Relaxed surfaces of NaGaP2S6 (P312)

Miller indices refer to the conventional cell with roughly a = 6.2 Å, c = 6.6 Å. A slab's termination, or an adsorbate's site, needn't be the most stable one. Unless it was free, the lattice is the bulk crystal's, which may come from another functional.

A (0001) slab (2 Ga, 2 Na, 4 P and 12 S atoms), relaxed in r2SCAN+rVV10:
20
Lattice="6.1171 0 0 -3.0585 5.2975 0 0 0 24.8011" pbc="T T F"
S 0.777 1.803 7.408
S -1.886 3.723 7.408
S 1.108 5.069 7.408
P 0 0 7.947
Na 3.059 1.766 9.043
Ga 0 3.532 9.053
P 0 0 10.157
S -0.791 1.8 10.693
S 1.895 3.712 10.693
S -1.104 5.083 10.693
S 0.791 1.8 14.108
S -1.895 3.712 14.108
S 1.104 5.083 14.108
P 0 0 14.644
Ga 0 3.532 15.748
Na 3.059 1.766 15.759
P 0 0 16.854
S -0.777 1.803 17.393
S 1.886 3.723 17.393
S -1.108 5.069 17.393

A (0001) slab (3 Ga, 3 Na, 6 P and 18 S atoms), relaxed in r2SCAN+rVV10 with the first 10 atoms held:
30
Lattice="6.1171 0 0 -3.0585 5.2975 0 0 0 31.4575" pbc="T T F"
S 0.803 1.808 14.066
S -1.894 3.698 14.066
S 1.091 5.089 14.066
P 0 0 14.614
Na 3.059 1.766 15.729
Ga 0 3.532 15.729
P 0 0 16.844
S -0.803 1.808 17.391
S 1.894 3.698 17.391
S -1.091 5.089 17.391
S 0.777 1.803 7.408
S -1.886 3.723 7.408
S 1.108 5.069 7.408
P 0 0 7.947
Na 3.059 1.766 9.043
Ga 0 3.532 9.053
P 0 0 10.157
S -0.791 1.8 10.693
S 1.895 3.712 10.693
S -1.104 5.083 10.693
S 0.791 1.8 20.764
S -1.895 3.712 20.764
S 1.104 5.083 20.764
P 0 0 21.301
Na 3.059 1.766 22.415
Ga 0 3.532 22.404
P 0 0 23.51
S -0.777 1.803 24.05
S 1.886 3.723 24.05
S -1.108 5.069 24.05
